Relaxed structures from a DFT study of the gas-phase oxidative addition MoCp2 + H2 → MoH2Cp2

They can include metastable forms and fragments. Learned potentials proposed many of the starting structures.

A free molecule (10 C, 12 H and 1 Mo atoms, singlet), relaxed in ωB97X-D3(BJ):
23
pbc="F F F"
Mo -0.283 0.06 0.056
C -1.061 -2.003 0.759
H -1.814 -2.129 1.534
C 0.344 -1.912 0.972
H 0.854 -2.005 1.929
C 0.953 -1.75 -0.317
H 2.022 -1.695 -0.51
C -0.078 -1.729 -1.314
H 0.055 -1.66 -2.392
C -1.318 -1.891 -0.632
H -2.301 -1.919 -1.098
C 1.605 1.207 -0.2
H 2.555 0.723 -0.416
C 1.1 1.511 1.108
H 1.586 1.308 2.06
C -0.134 2.199 0.927
H -0.777 2.57 1.722
C -0.392 2.312 -0.464
H -1.265 2.785 -0.91
C 0.676 1.696 -1.178
H 0.785 1.66 -2.26
H -1.739 0.411 -0.687
H -1.373 0.25 1.31
